Relaxed structures from a DFT study of H2O adsorbed on bare cubic TaN(100), distorted

They can include metastable forms and reference structures, such as a clean host or a free molecule. Learned potentials proposed many of the starting structures, and made any amorphous part.

A slab (H2N48OTa48), relaxed in RPBE with the first 32 atoms held:
99
Lattice="12.5552 0 0 0 12.5552 0 0 0 22.2596" pbc="T T F"
N 0 0 5.059
N 3.139 0 5.059
N 6.277 0 5.059
N 9.416 0 5.059
Ta 1.569 1.569 5.059
Ta 4.708 1.569 5.059
Ta 7.846 1.569 5.059
Ta 10.986 1.569 5.059
N 0 3.139 5.059
N 3.139 3.139 5.059
N 6.277 3.139 5.059
N 9.416 3.139 5.059
Ta 1.569 4.708 5.059
Ta 4.708 4.708 5.059
Ta 7.846 4.708 5.059
Ta 10.986 4.708 5.059
N 0 6.277 5.059
N 3.139 6.277 5.059
N 6.277 6.277 5.059
N 9.416 6.277 5.059
Ta 1.569 7.846 5.059
Ta 4.708 7.846 5.059
Ta 7.846 7.846 5.059
Ta 10.986 7.846 5.059
N 0 9.416 5.059
N 3.139 9.416 5.059
N 6.277 9.416 5.059
N 9.416 9.416 5.059
Ta 1.569 10.986 5.059
Ta 4.708 10.986 5.059
Ta 7.846 10.986 5.059
Ta 10.986 10.986 5.059
Ta 2.93 0.015 7.242
Ta 9.323 0.135 7.234
N 11.071 1.449 7.205
N 4.698 1.523 7.19
N 7.678 1.731 7.202
N 1.618 1.768 7.194
Ta 9.44 3.005 7.237
N 1.64 4.686 7.19
N 7.927 4.691 7.181
N 10.811 4.771 7.23
Ta 9.392 6.454 7.197
N 1.624 7.802 7.176
N 4.743 7.78 7.194
N 11.097 7.771 7.202
N 7.701 7.885 7.216
Ta 9.446 9.289 7.209
Ta 6.158 9.469 7.241
N 1.638 10.826 7.198
N 7.938 10.897 7.209
N 10.922 11.091 7.213
N 4.608 11.167 7.187
Ta 12.515 3.18 7.283
Ta 3.313 3.293 7.253
Ta 6.126 3.302 7.252
Ta 3.298 6.125 7.251
Ta 0.004 6.163 7.299
Ta 6.159 6.173 7.263
Ta 3.32 9.413 7.269
Ta 12.519 9.431 7.307
Ta 0.145 12.541 7.256
Ta 6.329 12.547 7.293
Ta 4.834 1.468 9.321
Ta 7.742 1.463 9.33
Ta 1.441 1.676 9.335
Ta 11.094 1.692 9.339
Ta 1.42 4.624 9.337
Ta 11.099 4.584 9.348
Ta 4.699 4.73 9.334
Ta 7.771 4.736 9.264
Ta 1.431 7.939 9.312
Ta 11.128 7.972 9.35
Ta 11.131 10.868 9.337
Ta 4.831 11.128 9.316
Ta 7.721 11.116 9.326
N 3.047 6.286 9.435
N 9.403 6.294 9.4
Ta 1.435 10.844 9.353
N 3.11 0.025 9.476
N 3.139 3.121 9.508
N 9.38 3.15 9.542
N 3.138 9.443 9.52
N 6.32 9.424 9.517
N 9.424 9.43 9.457
N 9.434 12.547 9.488
N 6.293 3.139 9.605
N 6.319 6.293 9.563
Ta 4.745 7.842 9.556
N 12.533 12.547 9.619
N 12.513 6.265 9.651
Ta 7.887 7.834 9.981
N 6.283 0.023 10.072
N 0.002 3.139 10.075
N 0.008 9.411 10.121
O 4.63 7.808 11.512
N 7.995 7.834 11.756
H 3.941 8.325 11.953
H 8.006 7.825 12.77
